Relaxed structures from a DFT study of SiOC(CH3)(CHC(CH3)(O)) adsorbed on Si-terminated CoSi2(111)

They can include metastable forms and reference structures, such as a clean host or a free molecule. Learned potentials proposed many of the starting structures, and made any amorphous part.

A slab (C5Co36H7O2Si73), relaxed in rev-vdW-DF2 with the first 54 atoms held:
123
Lattice="11.3475 0 0 -5.6737 9.8272 0 0 0 27.5" pbc="T T F"
Si 0 2.184 6
Si 3.783 2.184 6
Si 7.565 2.184 6
Si -1.891 5.46 6
Si 1.891 5.46 6
Si 5.674 5.46 6
Si -3.782 8.735 6
Si 0 8.735 6
Si 3.783 8.735 6
Co 1.891 1.092 6.772
Co 5.674 1.092 6.772
Co 9.456 1.092 6.772
Co 0 4.368 6.772
Co 3.783 4.368 6.772
Co 7.565 4.368 6.772
Co -1.891 7.643 6.772
Co 1.891 7.643 6.772
Co 5.674 7.643 6.772
Si 0 0 7.544
Si 3.783 0 7.544
Si 7.565 0 7.544
Si -1.891 3.276 7.544
Si 1.891 3.276 7.544
Si 5.674 3.276 7.544
Si -3.783 6.552 7.544
Si 0 6.552 7.544
Si 3.783 6.552 7.544
Si 1.891 1.092 9.088
Si 5.674 1.092 9.088
Si 9.456 1.092 9.088
Si 0 4.368 9.088
Si 3.783 4.368 9.088
Si 7.565 4.368 9.088
Si -1.891 7.643 9.088
Si 1.891 7.643 9.088
Si 5.674 7.643 9.088
Co 0 0 9.861
Co 3.783 0 9.861
Co 7.565 0 9.861
Co -1.891 3.276 9.861
Co 1.891 3.276 9.861
Co 5.674 3.276 9.861
Co -3.783 6.552 9.861
Co 0 6.552 9.861
Co 3.783 6.552 9.861
Si 0 2.184 10.633
Si 3.783 2.184 10.633
Si 7.565 2.184 10.633
Si -1.891 5.46 10.633
Si 1.891 5.46 10.633
Si 5.674 5.46 10.633
Si -3.782 8.735 10.633
Si 0 8.735 10.633
Si 3.783 8.735 10.633
Si 0.026 0 12.172
Si -1.881 3.264 12.18
Si 1.884 3.269 12.195
Si 5.697 3.273 12.198
Si -3.771 6.54 12.188
Si 0.022 6.542 12.184
Si 3.801 6.549 12.174
Si -1.876 9.808 12.197
Si 1.91 9.823 12.177
Co 3.787 2.178 12.918
Co -1.876 5.453 12.923
Co 1.914 5.466 12.945
Co 3.813 8.743 12.9
Co -0.01 2.164 12.978
Co 7.59 2.165 12.97
Co 5.68 5.466 12.963
Co -3.782 8.72 12.962
Co 0.035 8.723 12.951
Si 1.899 1.087 13.717
Si 5.68 1.086 13.693
Si 0.008 4.367 13.691
Si 3.79 4.358 13.722
Si 7.582 4.36 13.692
Si -1.873 7.642 13.699
Si 1.908 7.644 13.734
Si 9.454 1.093 13.77
Si 5.692 7.634 13.751
Si 3.794 8.746 15.069
Si 3.768 2.176 15.219
Si -1.884 5.506 15.222
Si 1.9 5.481 15.247
Si 7.581 2.141 15.294
Si -0.04 2.17 15.284
Si 5.681 5.468 15.274
Si -3.807 8.708 15.272
Si 0.047 8.721 15.28
Co 1.899 1.109 16.027
Co 5.628 1.101 15.985
Co 3.785 4.317 16.039
Co 0.004 4.374 15.985
Co 7.584 4.353 15.983
Co -1.887 7.662 16.004
Co 2.001 7.694 16.105
Co 9.408 0.927 16.218
Co 5.586 7.666 16.162
Si 0.143 0.033 16.748
Si 3.772 0.005 16.674
Si 1.878 3.283 16.681
Si 5.692 3.26 16.673
Si -1.871 3.358 16.664
Si -3.769 6.536 16.687
Si 0.016 6.555 16.672
Si 3.756 6.367 16.768
Si 7.318 0.044 16.968
Si 3.813 8.643 17.501
O 9.475 2.222 17.994
C 2.039 9.798 18.93
O 3.326 9.069 19.039
C 8.632 2.346 19.091
H 8.479 4.489 19.11
H 0.906 7.971 19.236
C 7.845 1.337 19.507
H 0.001 9.47 19.591
C 0.985 8.982 19.661
C 8.761 3.662 19.785
H -1.541 3.829 20.092
H 7.243 1.546 20.396
H 8.117 3.7 20.672
H 1.261 8.892 20.725

A slab (C5Co36H7O2Si73), relaxed in rev-vdW-DF2 with the first 54 atoms held:
123
Lattice="11.3475 0 0 -5.6737 9.8272 0 0 0 27.5" pbc="T T F"
Si 0 2.184 6
Si 3.783 2.184 6
Si 7.565 2.184 6
Si -1.891 5.46 6
Si 1.891 5.46 6
Si 5.674 5.46 6
Si -3.782 8.735 6
Si 0 8.735 6
Si 3.783 8.735 6
Co 1.891 1.092 6.772
Co 5.674 1.092 6.772
Co 9.456 1.092 6.772
Co 0 4.368 6.772
Co 3.783 4.368 6.772
Co 7.565 4.368 6.772
Co -1.891 7.643 6.772
Co 1.891 7.643 6.772
Co 5.674 7.643 6.772
Si 0 0 7.544
Si 3.783 0 7.544
Si 7.565 0 7.544
Si -1.891 3.276 7.544
Si 1.891 3.276 7.544
Si 5.674 3.276 7.544
Si -3.783 6.552 7.544
Si 0 6.552 7.544
Si 3.783 6.552 7.544
Si 1.891 1.092 9.088
Si 5.674 1.092 9.088
Si 9.456 1.092 9.088
Si 0 4.368 9.088
Si 3.783 4.368 9.088
Si 7.565 4.368 9.088
Si -1.891 7.643 9.088
Si 1.891 7.643 9.088
Si 5.674 7.643 9.088
Co 0 0 9.861
Co 3.783 0 9.861
Co 7.565 0 9.861
Co -1.891 3.276 9.861
Co 1.891 3.276 9.861
Co 5.674 3.276 9.861
Co -3.783 6.552 9.861
Co 0 6.552 9.861
Co 3.783 6.552 9.861
Si 0 2.184 10.633
Si 3.783 2.184 10.633
Si 7.565 2.184 10.633
Si -1.891 5.46 10.633
Si 1.891 5.46 10.633
Si 5.674 5.46 10.633
Si -3.782 8.735 10.633
Si 0 8.735 10.633
Si 3.783 8.735 10.633
Si -1.873 3.266 12.177
Si 1.907 3.252 12.198
Si 5.681 3.272 12.174
Si -3.762 6.545 12.185
Si 0.009 6.546 12.197
Si 3.824 6.556 12.199
Si -5.65 9.816 12.187
Si -1.875 9.814 12.189
Si 1.911 9.805 12.174
Co 7.573 2.169 12.874
Co 1.919 5.455 12.916
Co -3.764 8.726 12.939
Co -0.002 2.166 12.961
Co 3.807 2.168 12.956
Co -1.889 5.442 12.957
Co 5.713 5.445 12.962
Co 0.017 8.735 12.96
Co 3.804 8.748 12.965
Si 1.9 1.082 13.718
Si 5.676 1.079 13.738
Si 0.016 4.362 13.686
Si 3.802 4.363 13.713
Si -1.882 7.634 13.72
Si 1.911 7.639 13.716
Si 5.693 7.64 13.724
Si 9.468 1.093 13.756
Si 7.587 4.356 13.752
Si 7.559 2.171 15.034
Si 1.919 5.468 15.213
Si -0.029 2.177 15.29
Si 3.806 2.162 15.264
Si -1.905 5.43 15.282
Si 5.729 5.449 15.271
Si -3.771 8.732 15.259
Si 0.003 8.756 15.27
Si 3.803 8.774 15.277
Co 1.892 1.094 16.021
Co 0.044 4.392 15.964
Co 3.775 4.388 16.024
Co -1.886 7.636 16.024
Co 1.913 7.619 16.027
Co 5.686 7.641 16.036
Co 5.769 1.139 16.14
Co 9.35 1.185 16.175
Co 7.609 4.22 16.166
Si 0.014 6.555 16.648
Si 3.786 0 16.708
Si 11.338 0.015 16.714
Si 1.901 3.283 16.659
Si 5.561 3.351 16.715
Si -3.768 6.525 16.723
Si 3.795 6.554 16.688
Si 1.896 9.672 16.765
Si -1.694 3.368 16.932
Si 7.547 2.156 17.478
O -1.275 3.488 18.686
O 7.531 2.282 19.197
H -0.203 5.79 19.398
C -1.687 4.299 19.615
H 5.234 3.587 19.719
C 7.34 3.411 19.884
C 8.322 4.37 20.059
C -0.629 5.163 20.207
C 5.997 3.522 20.518
H 0.201 4.535 20.569
H 8.078 5.191 20.733
H -0.999 5.8 21.017
H 5.774 2.607 21.087
H 5.911 4.402 21.166

A slab (C5Co36H7O2Si73), relaxed in rev-vdW-DF2 with the first 54 atoms held:
123
Lattice="11.3475 0 0 -5.6737 9.8272 0 0 0 27.5" pbc="T T F"
Si 0 2.184 6
Si 3.783 2.184 6
Si 7.565 2.184 6
Si -1.891 5.46 6
Si 1.891 5.46 6
Si 5.674 5.46 6
Si -3.782 8.735 6
Si 0 8.735 6
Si 3.783 8.735 6
Co 1.891 1.092 6.772
Co 5.674 1.092 6.772
Co 9.456 1.092 6.772
Co 0 4.368 6.772
Co 3.783 4.368 6.772
Co 7.565 4.368 6.772
Co -1.891 7.643 6.772
Co 1.891 7.643 6.772
Co 5.674 7.643 6.772
Si 0 0 7.544
Si 3.783 0 7.544
Si 7.565 0 7.544
Si -1.891 3.276 7.544
Si 1.891 3.276 7.544
Si 5.674 3.276 7.544
Si -3.783 6.552 7.544
Si 0 6.552 7.544
Si 3.783 6.552 7.544
Si 1.891 1.092 9.088
Si 5.674 1.092 9.088
Si 9.456 1.092 9.088
Si 0 4.368 9.088
Si 3.783 4.368 9.088
Si 7.565 4.368 9.088
Si -1.891 7.643 9.088
Si 1.891 7.643 9.088
Si 5.674 7.643 9.088
Co 0 0 9.861
Co 3.783 0 9.861
Co 7.565 0 9.861
Co -1.891 3.276 9.861
Co 1.891 3.276 9.861
Co 5.674 3.276 9.861
Co -3.783 6.552 9.861
Co 0 6.552 9.861
Co 3.783 6.552 9.861
Si 0 2.184 10.633
Si 3.783 2.184 10.633
Si 7.565 2.184 10.633
Si -1.891 5.46 10.633
Si 1.891 5.46 10.633
Si 5.674 5.46 10.633
Si -3.782 8.735 10.633
Si 0 8.735 10.633
Si 3.783 8.735 10.633
Si -1.872 3.261 12.188
Si 1.889 3.274 12.195
Si 5.695 3.265 12.203
Si -3.759 6.54 12.19
Si 0.018 6.545 12.183
Si 3.801 6.526 12.175
Si -5.632 9.825 12.17
Si -1.869 9.805 12.197
Si 1.921 9.811 12.175
Co 3.781 2.174 12.92
Co -1.876 5.447 12.935
Co 3.835 8.717 12.874
Co 0.003 2.164 12.961
Co 7.59 2.157 12.959
Co 1.904 5.463 12.964
Co 5.688 5.457 12.965
Co -3.767 8.722 12.965
Co 0.036 8.728 12.964
Si 1.896 1.085 13.735
Si 5.674 1.088 13.692
Si 9.46 1.08 13.735
Si 7.58 4.349 13.707
Si 0.007 4.367 13.702
Si 3.785 4.356 13.718
Si -1.861 7.63 13.7
Si 1.913 7.648 13.703
Si 5.718 7.62 13.74
Si 3.867 8.725 15.033
Si 3.75 2.189 15.224
Si 7.582 2.135 15.296
Si -0.038 2.154 15.27
Si -1.902 5.439 15.255
Si 1.878 5.518 15.285
Si 5.678 5.479 15.281
Si -3.791 8.716 15.284
Si 0.056 8.726 15.311
Co 5.613 1.127 15.977
Co 3.761 4.339 16.025
Co 7.556 4.347 16.007
Co -0.002 4.364 15.995
Co -1.868 7.632 15.988
Co 2.064 7.782 16.035
Co 9.417 0.93 16.12
Co 1.898 1.1 16.057
Co 5.617 7.682 16.165
Si 9.457 3.244 16.678
Si 1.872 3.279 16.693
Si 5.655 3.277 16.661
Si 3.781 6.41 16.734
Si -3.756 6.541 16.688
Si -1.889 9.812 16.678
Si 0.094 0.075 16.782
Si 0 6.545 16.75
Si 7.325 0.121 16.973
Si 3.778 8.694 17.52
O 0.626 6.859 18.303
C 1.872 9.633 18.941
O 3.123 8.857 19.053
H 8.637 1.666 19.218
H -1.882 6.981 19.248
C 0.123 7.729 19.24
C 0.69 8.923 19.522
C 7.775 1.137 19.647
H 6.887 1.781 19.56
C -1.069 7.19 19.965
H 0.178 9.485 20.309
H -0.812 6.236 20.452
H 7.975 0.953 20.716
H -1.436 7.893 20.722

A slab (C5Co36H7O2Si73), relaxed in rev-vdW-DF2 with the first 54 atoms held:
123
Lattice="11.3475 0 0 -5.6737 9.8272 0 0 0 27.5" pbc="T T F"
Si 0 2.184 6
Si 3.783 2.184 6
Si 7.565 2.184 6
Si -1.891 5.46 6
Si 1.891 5.46 6
Si 5.674 5.46 6
Si -3.782 8.735 6
Si 0 8.735 6
Si 3.783 8.735 6
Co 1.891 1.092 6.772
Co 5.674 1.092 6.772
Co 9.456 1.092 6.772
Co 0 4.368 6.772
Co 3.783 4.368 6.772
Co 7.565 4.368 6.772
Co -1.891 7.643 6.772
Co 1.891 7.643 6.772
Co 5.674 7.643 6.772
Si 0 0 7.544
Si 3.783 0 7.544
Si 7.565 0 7.544
Si -1.891 3.276 7.544
Si 1.891 3.276 7.544
Si 5.674 3.276 7.544
Si -3.783 6.552 7.544
Si 0 6.552 7.544
Si 3.783 6.552 7.544
Si 1.891 1.092 9.088
Si 5.674 1.092 9.088
Si 9.456 1.092 9.088
Si 0 4.368 9.088
Si 3.783 4.368 9.088
Si 7.565 4.368 9.088
Si -1.891 7.643 9.088
Si 1.891 7.643 9.088
Si 5.674 7.643 9.088
Co 0 0 9.861
Co 3.783 0 9.861
Co 7.565 0 9.861
Co -1.891 3.276 9.861
Co 1.891 3.276 9.861
Co 5.674 3.276 9.861
Co -3.783 6.552 9.861
Co 0 6.552 9.861
Co 3.783 6.552 9.861
Si 0 2.184 10.633
Si 3.783 2.184 10.633
Si 7.565 2.184 10.633
Si -1.891 5.46 10.633
Si 1.891 5.46 10.633
Si 5.674 5.46 10.633
Si -3.782 8.735 10.633
Si 0 8.735 10.633
Si 3.783 8.735 10.633
Si 5.693 3.241 12.186
Si -1.854 3.255 12.173
Si 1.915 3.26 12.194
Si -3.763 6.547 12.171
Si 0.029 6.534 12.189
Si 3.803 6.54 12.177
Si -5.644 9.818 12.181
Si -1.856 9.819 12.194
Si 1.933 9.799 12.189
Co 7.598 2.148 12.939
Co 5.68 5.429 12.933
Co -3.744 8.738 12.948
Co 0.038 8.722 12.935
Co 0.025 2.175 12.969
Co 3.801 2.17 12.957
Co 1.912 5.446 12.95
Co -1.869 5.451 12.959
Co 3.81 8.725 12.951
Si 7.581 4.348 13.575
Si 5.703 7.628 13.643
Si 1.904 1.081 13.738
Si 5.692 1.08 13.707
Si 9.484 1.078 13.72
Si 0.015 4.358 13.701
Si 3.793 4.359 13.726
Si -1.866 7.638 13.679
Si 1.922 7.634 13.709
Si 0.04 8.726 15.243
Si 7.606 2.138 15.261
Si 0.026 2.178 15.291
Si 3.776 2.177 15.269
Si -1.868 5.447 15.299
Si 1.91 5.447 15.254
Si 5.661 5.463 15.261
Si -3.753 8.728 15.281
Si 3.863 8.706 15.27
Co 7.552 4.328 15.791
Co 5.767 7.6 15.938
Co 5.685 1.083 16.019
Co 9.492 1.078 16.028
Co 0.021 4.356 15.999
Co -1.849 7.648 15.963
Co 1.945 7.644 16.01
Co 1.898 1.069 16.064
Co 3.789 4.376 16.053
Si 5.684 3.274 16.607
Si 0.039 6.554 16.629
Si 1.903 9.82 16.64
Si -1.912 3.315 16.747
Si 1.901 3.27 16.7
Si -3.723 6.479 16.73
Si -1.867 9.815 16.673
Si 0.005 0.007 16.817
Si 3.774 6.54 16.801
Si 5.325 7.819 18.156
O 9.16 3.685 18.384
C 7.54 6.245 18.726
H 7.536 1.616 18.993
C 7.961 3.72 19.06
H -1.685 6.123 19.15
H -2.328 7.791 19.12
C 7.211 4.844 19.158
O 6.441 7.102 19.157
C -2.545 6.754 19.416
C 7.613 2.432 19.732
H 6.283 4.76 19.729
H 6.664 2.505 20.279
H 8.415 2.15 20.434
H -2.689 6.712 20.508

A slab (C5Co36H7O2Si73), relaxed in rev-vdW-DF2 with the first 54 atoms held:
123
Lattice="11.3475 0 0 -5.6737 9.8272 0 0 0 27.5" pbc="T T F"
Si 0 2.184 6
Si 3.783 2.184 6
Si 7.565 2.184 6
Si -1.891 5.46 6
Si 1.891 5.46 6
Si 5.674 5.46 6
Si -3.782 8.735 6
Si 0 8.735 6
Si 3.783 8.735 6
Co 1.891 1.092 6.772
Co 5.674 1.092 6.772
Co 9.456 1.092 6.772
Co 0 4.368 6.772
Co 3.783 4.368 6.772
Co 7.565 4.368 6.772
Co -1.891 7.643 6.772
Co 1.891 7.643 6.772
Co 5.674 7.643 6.772
Si 0 0 7.544
Si 3.783 0 7.544
Si 7.565 0 7.544
Si -1.891 3.276 7.544
Si 1.891 3.276 7.544
Si 5.674 3.276 7.544
Si -3.783 6.552 7.544
Si 0 6.552 7.544
Si 3.783 6.552 7.544
Si 1.891 1.092 9.088
Si 5.674 1.092 9.088
Si 9.456 1.092 9.088
Si 0 4.368 9.088
Si 3.783 4.368 9.088
Si 7.565 4.368 9.088
Si -1.891 7.643 9.088
Si 1.891 7.643 9.088
Si 5.674 7.643 9.088
Co 0 0 9.861
Co 3.783 0 9.861
Co 7.565 0 9.861
Co -1.891 3.276 9.861
Co 1.891 3.276 9.861
Co 5.674 3.276 9.861
Co -3.783 6.552 9.861
Co 0 6.552 9.861
Co 3.783 6.552 9.861
Si 0 2.184 10.633
Si 3.783 2.184 10.633
Si 7.565 2.184 10.633
Si -1.891 5.46 10.633
Si 1.891 5.46 10.633
Si 5.674 5.46 10.633
Si -3.782 8.735 10.633
Si 0 8.735 10.633
Si 3.783 8.735 10.633
Si -1.842 3.26 12.192
Si 1.912 3.258 12.186
Si 5.67 3.266 12.193
Si 0.027 6.536 12.184
Si 3.802 6.539 12.169
Si -3.762 6.565 12.18
Si -5.638 9.821 12.183
Si -1.862 9.822 12.194
Si 1.907 9.821 12.181
Co 7.58 2.19 12.915
Co 1.915 5.448 12.945
Co 5.687 5.448 12.934
Co -1.872 5.454 12.932
Co 0.029 8.718 12.931
Co 3.79 8.728 12.92
Co 0.049 2.159 13.025
Co 3.779 2.168 12.974
Co -3.74 8.757 12.972
Si 9.461 1.082 13.64
Si 5.689 7.646 13.633
Si 5.687 1.085 13.686
Si 0.02 4.368 13.68
Si 3.794 4.362 13.714
Si 7.574 4.376 13.679
Si -1.874 7.638 13.716
Si 1.917 7.63 13.707
Si 1.922 1.081 13.838
Si 7.568 2.22 15.211
Si -1.878 5.469 15.23
Si 0.05 8.703 15.22
Si 3.77 8.737 15.225
Si 3.777 2.192 15.301
Si 1.897 5.482 15.252
Si 5.663 5.519 15.252
Si -3.77 8.745 15.298
Si 0.096 2.168 15.369
Co 9.438 1.13 15.899
Co 5.666 7.72 15.918
Co 5.712 1.097 15.981
Co 0.002 4.392 15.963
Co 3.774 4.378 16.016
Co 7.551 4.409 15.979
Co -1.889 7.623 16.035
Co 1.93 7.647 16.04
Co 2.014 1.055 16.305
Si 7.585 0.022 16.649
Si 5.692 3.291 16.593
Si 9.435 3.308 16.594
Si -1.733 9.754 16.604
Si 11.251 0.023 16.667
Si 0.017 6.565 16.681
Si 1.849 3.373 16.796
Si -3.768 6.539 16.782
Si 3.781 6.534 16.802
Si 5.703 7.228 18.162
C 1.637 0.51 18.468
O 1.631 2.974 18.459
C 0.175 0.117 18.577
C 2.278 1.755 18.563
H 4.261 2.608 18.725
H -3.384 9.494 18.723
H -0.637 2.067 19.049
O 5.781 8.603 19.125
C 3.615 1.872 19.23
H 4.145 0.914 19.307
H 9.622 0.694 19.405
C 10.667 1.035 19.423
H 3.422 2.257 20.247
H -0.317 1.026 20.464
